Relaxed structures from a DFT study of the asymmetric 43.2° grain boundary (5 -8 4)/(-10 -2 1) (Σ35) in fcc Ir

They can include metastable forms and reference structures, such as a clean host or a free molecule. Learned potentials proposed many of the starting structures, and made any amorphous part.

A form of the boundary (Ir168), relaxed in r2SCAN:
168
Lattice="8.5976 0 -0.0003 4.2988 8.81 0.0048 3.9095 -1.8867 32.2847" pbc="T T T"
Ir 4.299 0 0
Ir 5.996 2.083 0.177
Ir 7.749 4.199 0.358
Ir 9.465 6.296 0.602
Ir 11.17 8.388 0.781
Ir 8.611 1.673 0.94
Ir 10.32 3.766 1.116
Ir 3.432 5.87 1.328
Ir 5.162 7.976 1.477
Ir 2.587 1.26 1.682
Ir 4.279 3.355 1.865
Ir 6.017 5.456 2.048
Ir 7.739 7.558 2.262
Ir 5.149 0.834 2.432
Ir 6.887 2.944 2.57
Ir 8.604 5.021 2.82
Ir 10.304 7.124 3.064
Ir 7.734 0.426 3.199
Ir 9.464 2.505 3.397
Ir 11.155 4.591 3.547
Ir 4.31 6.744 3.723
Ir 1.743 0.01 3.938
Ir 3.42 2.089 4.18
Ir 5.165 4.181 4.269
Ir 6.908 6.3 4.477
Ir 6.012 1.725 4.738
Ir 8.59 8.373 4.713
Ir 7.741 3.761 5.021
Ir 9.409 5.884 5.377
Ir 11.131 7.96 5.502
Ir 8.614 1.231 5.691
Ir 12.075 5.454 5.844
Ir 10.257 3.355 5.947
Ir 5.169 7.563 6.131
Ir 2.587 0.805 6.361
Ir 4.268 2.973 6.614
Ir 5.999 5.003 6.602
Ir 6.172 1.152 7.078
Ir 8.227 4.387 7.49
Ir 10.553 5.324 7.844
Ir 7.095 7.09 8.047
Ir 4.459 6.226 8.167
Ir 9.706 7.816 8.204
Ir 8.105 -0.051 8.272
Ir 1.97 0.75 8.765
Ir 4.479 1.598 8.853
Ir 7.18 2.429 9.032
Ir 9.709 3.236 9.233
Ir 3.688 4.021 9.327
Ir 6.292 4.911 9.495
Ir 8.811 5.818 9.777
Ir 11.358 6.626 10.01
Ir 5.396 7.503 10.19
Ir 3.687 -0.51 10.312
Ir 6.263 0.32 10.485
Ir 8.825 1.182 10.697
Ir 2.815 2 10.919
Ir 5.405 2.847 11.042
Ir 7.971 3.685 11.263
Ir 10.555 4.521 11.455
Ir 4.545 5.363 11.61
Ir 7.112 6.199 11.833
Ir 9.672 7.048 12.041
Ir 12.272 7.879 12.208
Ir 1.957 -0.078 12.414
Ir 4.548 0.739 12.577
Ir 7.109 1.572 12.765
Ir 9.687 2.427 12.971
Ir 3.686 3.257 13.128
Ir 6.259 4.09 13.308
Ir 8.837 4.942 13.515
Ir 11.418 5.769 13.692
Ir 5.385 6.609 13.883
Ir 7.959 7.451 14.087
Ir 6.25 -0.516 14.273
Ir 8.832 0.322 14.461
Ir 2.822 1.168 14.648
Ir 5.395 2.003 14.83
Ir 7.974 2.842 15.013
Ir 10.554 3.681 15.206
Ir 4.534 4.518 15.393
Ir 7.116 5.354 15.578
Ir 9.697 6.196 15.766
Ir 12.276 7.034 15.955
Ir 10.552 -0.934 16.143
Ir 4.529 -0.092 16.331
Ir 7.107 0.746 16.52
Ir 9.689 1.587 16.708
Ir 12.27 2.423 16.892
Ir 6.251 3.26 17.08
Ir 8.83 4.1 17.273
Ir 11.41 4.939 17.456
Ir 13.983 5.773 17.638
Ir 7.973 6.619 17.825
Ir 10.554 7.457 18.013
Ir 8.845 -0.51 18.199
Ir 11.419 0.333 18.403
Ir 5.387 1.173 18.594
Ir 7.968 2 18.771
Ir 10.546 2.852 18.978
Ir 13.118 3.684 19.158
Ir 7.118 4.514 19.315
Ir 9.696 5.369 19.521
Ir 12.256 6.203 19.708
Ir 14.848 7.019 19.872
Ir 4.532 -0.938 20.078
Ir 7.133 -0.106 20.245
Ir 9.693 0.743 20.453
Ir 12.26 1.579 20.676
Ir 6.25 2.42 20.831
Ir 8.834 3.256 21.023
Ir 11.4 4.094 21.244
Ir 13.99 4.941 21.367
Ir 7.98 5.76 21.589
Ir 10.542 6.622 21.801
Ir 13.118 7.452 21.974
Ir 11.409 -0.561 22.096
Ir 5.447 0.315 22.276
Ir 7.994 1.124 22.509
Ir 10.513 2.031 22.791
Ir 13.117 2.92 22.959
Ir 7.095 3.706 23.053
Ir 9.625 4.512 23.254
Ir 12.326 5.343 23.432
Ir 14.834 6.192 23.521
Ir 8.699 6.993 24.014
Ir 7.099 -0.874 24.082
Ir 12.346 0.716 24.119
Ir 9.709 -0.149 24.239
Ir 6.252 1.618 24.442
Ir 8.578 2.554 24.796
Ir 10.633 5.79 25.208
Ir 10.805 1.939 25.684
Ir 12.537 3.969 25.672
Ir 14.218 6.137 25.925
Ir 11.636 -0.622 26.155
Ir 6.547 3.587 26.339
Ir 4.73 1.487 26.442
Ir 8.19 5.71 26.595
Ir 5.673 -1.019 26.784
Ir 7.396 1.058 26.909
Ir 9.064 3.18 27.265
Ir 10.793 5.217 27.548
Ir 8.214 -1.432 27.573
Ir 9.897 0.641 27.809
Ir 11.64 2.761 28.017
Ir 13.385 4.852 28.106
Ir 15.062 6.932 28.348
Ir 12.495 0.197 28.563
Ir 5.65 2.351 28.739
Ir 7.34 4.437 28.889
Ir 9.071 6.516 29.087
Ir 6.501 -0.182 29.222
Ir 8.201 1.92 29.466
Ir 9.918 3.998 29.715
Ir 11.656 6.107 29.854
Ir 9.066 -0.617 30.024
Ir 10.787 1.485 30.238
Ir 12.526 3.586 30.421
Ir 14.218 5.681 30.603
Ir 11.642 -1.034 30.809
Ir 13.373 1.072 30.958
Ir 6.484 3.176 31.17
Ir 8.194 5.268 31.346
Ir 5.635 -1.446 31.505
Ir 7.34 0.645 31.684
Ir 9.056 2.742 31.928
Ir 10.809 4.858 32.109

A form of the boundary (Ir168), relaxed in r2SCAN:
168
Lattice="8.5976 0 -0.0026 4.2988 8.81 -0.0032 3.9984 -1.9368 32.2894" pbc="T T T"
Ir 4.299 0 0
Ir 6.005 2.091 0.16
Ir 7.75 4.202 0.374
Ir 9.466 6.297 0.596
Ir 11.17 8.388 0.785
Ir 8.61 1.675 0.938
Ir 10.32 3.769 1.12
Ir 3.434 5.869 1.339
Ir 5.164 7.977 1.474
Ir 2.585 1.26 1.676
Ir 4.294 3.349 1.855
Ir 6.018 5.455 2.054
Ir 7.736 7.557 2.265
Ir 5.147 0.829 2.44
Ir 6.885 2.938 2.573
Ir 8.599 5.021 2.819
Ir 10.306 7.127 3.063
Ir 7.733 0.426 3.198
Ir 9.462 2.504 3.391
Ir 11.154 4.59 3.553
Ir 4.314 6.744 3.723
Ir 1.727 0.016 3.918
Ir 3.427 2.099 4.158
Ir 5.174 4.189 4.272
Ir 6.901 6.305 4.514
Ir 6.002 1.721 4.747
Ir 8.585 8.391 4.739
Ir 7.743 3.744 5.024
Ir 9.434 5.877 5.37
Ir 11.141 7.966 5.497
Ir 8.611 1.245 5.677
Ir 12.088 5.455 5.847
Ir 10.271 3.357 5.927
Ir 5.149 7.579 6.168
Ir 2.557 0.849 6.331
Ir 4.284 2.947 6.624
Ir 6.011 4.982 6.639
Ir 7.711 7.176 6.938
Ir 6.231 1.156 7.094
Ir 8.263 4.35 7.503
Ir 10.601 5.288 7.866
Ir 4.481 6.198 8.18
Ir 9.786 7.809 8.24
Ir 8.16 -0.095 8.283
Ir 2.033 0.671 8.743
Ir 4.525 1.549 8.87
Ir 7.233 2.413 9.044
Ir 9.748 3.191 9.242
Ir 3.729 3.98 9.334
Ir 6.319 4.901 9.507
Ir 8.84 5.769 9.777
Ir 11.401 6.593 10.035
Ir 5.441 7.449 10.188
Ir 3.722 -0.563 10.315
Ir 6.312 0.281 10.494
Ir 8.877 1.138 10.693
Ir 2.854 1.95 10.914
Ir 5.443 2.803 11.053
Ir 8.006 3.653 11.268
Ir 10.6 4.487 11.459
Ir 4.591 5.319 11.617
Ir 7.149 6.166 11.816
Ir 9.707 7.005 12.045
Ir 12.305 7.845 12.225
Ir 1.999 -0.119 12.41
Ir 4.592 0.709 12.571
Ir 7.159 1.54 12.776
Ir 9.726 2.385 12.967
Ir 3.714 3.228 13.129
Ir 6.301 4.052 13.31
Ir 8.874 4.908 13.52
Ir 11.459 5.728 13.704
Ir 5.43 6.573 13.882
Ir 8 7.418 14.089
Ir 6.3 -0.558 14.266
Ir 8.874 0.286 14.469
Ir 2.86 1.132 14.65
Ir 5.433 1.958 14.821
Ir 8.015 2.806 15.017
Ir 10.593 3.644 15.213
Ir 4.573 4.478 15.397
Ir 7.153 5.316 15.581
Ir 9.736 6.163 15.768
Ir 12.318 6.994 15.959
Ir 14.891 7.838 16.139
Ir 4.567 -0.128 16.331
Ir 7.149 0.703 16.522
Ir 9.732 1.55 16.709
Ir 12.312 2.388 16.893
Ir 6.292 3.223 17.077
Ir 8.87 4.06 17.273
Ir 11.452 4.908 17.469
Ir 14.025 5.734 17.64
Ir 8.011 6.58 17.821
Ir 10.585 7.424 18.024
Ir 8.885 -0.551 18.202
Ir 11.455 0.293 18.408
Ir 5.426 1.138 18.586
Ir 8.011 1.959 18.77
Ir 10.584 2.814 18.981
Ir 13.171 3.639 19.161
Ir 7.16 4.482 19.324
Ir 9.726 5.327 19.514
Ir 12.293 6.157 19.719
Ir 14.887 6.986 19.88
Ir 4.58 -0.979 20.065
Ir 7.178 -0.139 20.245
Ir 9.736 0.7 20.474
Ir 12.294 1.547 20.673
Ir 6.285 2.379 20.831
Ir 8.879 3.213 21.022
Ir 11.442 4.063 21.237
Ir 14.031 4.916 21.376
Ir 8.008 5.729 21.597
Ir 10.573 6.586 21.796
Ir 13.163 7.429 21.976
Ir 11.444 -0.582 22.102
Ir 5.484 0.273 22.255
Ir 8.045 1.097 22.514
Ir 10.566 1.966 22.783
Ir 13.156 2.887 22.956
Ir 7.137 3.675 23.048
Ir 9.652 4.454 23.246
Ir 12.36 5.317 23.42
Ir 14.852 6.196 23.547
Ir 8.725 6.961 24.007
Ir 7.099 -0.943 24.05
Ir 12.404 0.668 24.11
Ir 6.284 1.578 24.424
Ir 8.622 2.517 24.787
Ir 10.654 5.71 25.197
Ir 9.174 -0.31 25.352
Ir 10.874 1.884 25.651
Ir 12.601 3.919 25.666
Ir 14.328 6.018 25.959
Ir 11.736 -0.713 26.122
Ir 4.797 1.412 26.443
Ir 6.614 3.509 26.363
Ir 8.274 5.621 26.613
Ir 5.744 -1.1 26.793
Ir 7.451 0.989 26.92
Ir 9.143 3.123 27.266
Ir 10.883 5.146 27.543
Ir 8.3 -1.525 27.551
Ir 9.984 0.561 27.776
Ir 11.711 2.678 28.018
Ir 13.459 4.768 28.132
Ir 15.158 6.851 28.373
Ir 12.571 0.122 28.567
Ir 5.732 2.276 28.738
Ir 7.423 4.363 28.899
Ir 9.153 6.44 29.092
Ir 6.579 -0.261 29.228
Ir 8.286 1.846 29.472
Ir 10 3.929 29.717
Ir 11.738 6.037 29.851
Ir 9.149 -0.691 30.025
Ir 10.868 1.411 30.236
Ir 12.591 3.518 30.435
Ir 14.3 5.606 30.614
Ir 11.721 -1.111 30.816
Ir 13.451 0.998 30.952
Ir 6.565 3.098 31.17
Ir 8.275 5.191 31.353
Ir 5.715 -1.522 31.505
Ir 7.419 0.57 31.694
Ir 9.135 2.664 31.916
Ir 10.88 4.775 32.13

A form of the boundary (Ir168), relaxed in r2SCAN:
168
Lattice="8.5976 0 -0.0036 4.2988 8.81 0.005 3.5071 -2.5671 32.3854" pbc="T T T"
Ir 4.299 0 0
Ir 6.014 2.092 0.173
Ir 7.751 4.2 0.374
Ir 9.451 6.306 0.596
Ir 11.166 8.384 0.758
Ir 8.604 1.667 0.942
Ir 10.318 3.771 1.096
Ir 3.44 5.881 1.332
Ir 5.159 7.977 1.497
Ir 2.58 1.252 1.68
Ir 4.296 3.351 1.859
Ir 6.018 5.452 2.044
Ir 7.737 7.558 2.252
Ir 5.148 0.829 2.449
Ir 6.9 2.935 2.605
Ir 8.59 5.029 2.838
Ir 10.295 7.124 3.039
Ir 7.754 0.436 3.197
Ir 9.466 2.493 3.371
Ir 11.152 4.59 3.517
Ir 4.311 6.76 3.744
Ir 1.699 0.006 3.948
Ir 3.432 2.105 4.152
Ir 5.16 4.196 4.266
Ir 6.89 6.291 4.483
Ir 6.018 1.722 4.767
Ir 8.6 8.413 4.77
Ir 7.779 3.672 5.061
Ir 9.418 5.906 5.353
Ir 11.179 7.972 5.369
Ir 10.325 3.335 5.8
Ir 12.006 5.441 5.845
Ir 2.553 0.87 6.31
Ir 4.997 7.748 6.379
Ir 5.962 5.104 6.576
Ir 4.273 2.944 6.711
Ir 7.595 7.207 6.887
Ir 8.593 1.647 6.988
Ir 5.966 0.861 7.06
Ir 7.939 4.142 7.628
Ir 10.363 5.065 7.838
Ir 4.264 5.917 8.191
Ir 9.507 7.519 8.39
Ir 7.759 -0.438 8.501
Ir 1.761 0.282 8.668
Ir 4.241 1.266 8.857
Ir 6.956 2.119 9.068
Ir 9.518 2.896 9.275
Ir 3.479 3.73 9.373
Ir 6.081 4.63 9.613
Ir 8.627 5.439 9.842
Ir 11.173 6.297 10.084
Ir 5.204 7.13 10.243
Ir 7.758 7.946 10.359
Ir 6.045 0.007 10.565
Ir 8.648 0.833 10.753
Ir 2.612 1.646 10.936
Ir 5.193 2.504 11.08
Ir 7.767 3.345 11.321
Ir 10.356 4.17 11.495
Ir 4.342 5.008 11.678
Ir 6.91 5.863 11.874
Ir 9.473 6.704 12.103
Ir 12.054 7.55 12.275
Ir 1.756 -0.415 12.448
Ir 4.334 0.418 12.619
Ir 6.913 1.244 12.825
Ir 9.482 2.074 13.008
Ir 3.453 2.926 13.185
Ir 6.053 3.747 13.355
Ir 8.633 4.602 13.57
Ir 11.208 5.434 13.762
Ir 5.183 6.275 13.928
Ir 7.755 7.119 14.134
Ir 6.054 -0.853 14.319
Ir 8.624 -0.008 14.522
Ir 2.609 0.831 14.705
Ir 5.186 1.658 14.865
Ir 7.768 2.507 15.072
Ir 10.346 3.346 15.265
Ir 4.325 4.177 15.437
Ir 6.903 5.015 15.624
Ir 9.488 5.865 15.816
Ir 12.073 6.694 16.007
Ir 10.344 -1.271 16.191
Ir 4.317 -0.426 16.382
Ir 6.902 0.403 16.573
Ir 9.487 1.253 16.764
Ir 12.065 2.091 16.952
Ir 6.044 2.922 17.124
Ir 8.622 3.761 17.317
Ir 11.204 4.61 17.523
Ir 13.781 5.437 17.684
Ir 7.766 6.276 17.867
Ir 10.336 7.121 18.069
Ir 8.635 -0.852 18.255
Ir 11.207 -0.007 18.461
Ir 5.182 0.833 18.626
Ir 7.757 1.666 18.819
Ir 10.337 2.521 19.034
Ir 12.937 3.342 19.204
Ir 6.908 4.193 19.381
Ir 9.477 5.024 19.563
Ir 12.056 5.849 19.77
Ir 14.634 6.683 19.941
Ir 4.336 -1.282 20.113
Ir 6.917 -0.436 20.286
Ir 9.48 0.404 20.514
Ir 12.048 1.26 20.711
Ir 6.033 2.098 20.893
Ir 8.623 2.923 21.068
Ir 11.197 3.764 21.309
Ir 13.778 4.622 21.453
Ir 7.742 5.435 21.636
Ir 10.345 6.261 21.824
Ir 8.631 -1.678 22.03
Ir 11.186 -0.862 22.145
Ir 5.217 -0.03 22.305
Ir 7.763 0.829 22.547
Ir 10.309 1.638 22.776
Ir 12.91 2.538 23.016
Ir 6.872 3.371 23.113
Ir 9.434 4.149 23.321
Ir 12.149 5.002 23.531
Ir 14.629 5.986 23.72
Ir 8.631 6.706 23.888
Ir 6.883 -1.251 23.999
Ir 12.126 0.35 24.197
Ir 6.027 1.203 24.551
Ir 8.451 2.126 24.761
Ir 10.424 5.407 25.329
Ir 7.797 4.621 25.401
Ir 8.795 -0.939 25.502
Ir 12.117 3.324 25.678
Ir 10.428 1.164 25.813
Ir 11.393 -1.48 26.01
Ir 13.837 5.398 26.079
Ir 4.383 0.827 26.543
Ir 6.065 2.933 26.589
Ir 5.211 -1.705 27.02
Ir 6.972 0.362 27.035
Ir 8.611 2.595 27.328
Ir 7.79 -2.145 27.619
Ir 10.372 4.545 27.622
Ir 9.5 -0.023 27.906
Ir 11.23 2.072 28.123
Ir 12.958 4.163 28.237
Ir 14.691 6.262 28.44
Ir 12.079 -0.492 28.644
Ir 5.238 1.677 28.872
Ir 6.924 3.775 29.018
Ir 8.636 5.832 29.191
Ir 6.095 -0.857 29.35
Ir 7.8 1.239 29.551
Ir 9.49 3.332 29.784
Ir 11.242 5.438 29.94
Ir 8.653 -1.291 30.137
Ir 10.372 0.816 30.344
Ir 12.094 2.917 30.53
Ir 13.81 5.016 30.709
Ir 11.231 -1.71 30.891
Ir 12.95 0.387 31.057
Ir 6.072 2.497 31.293
Ir 7.786 4.601 31.446
Ir 5.224 -2.116 31.63
Ir 6.939 -0.038 31.793
Ir 8.639 2.068 32.015
Ir 10.376 4.175 32.216
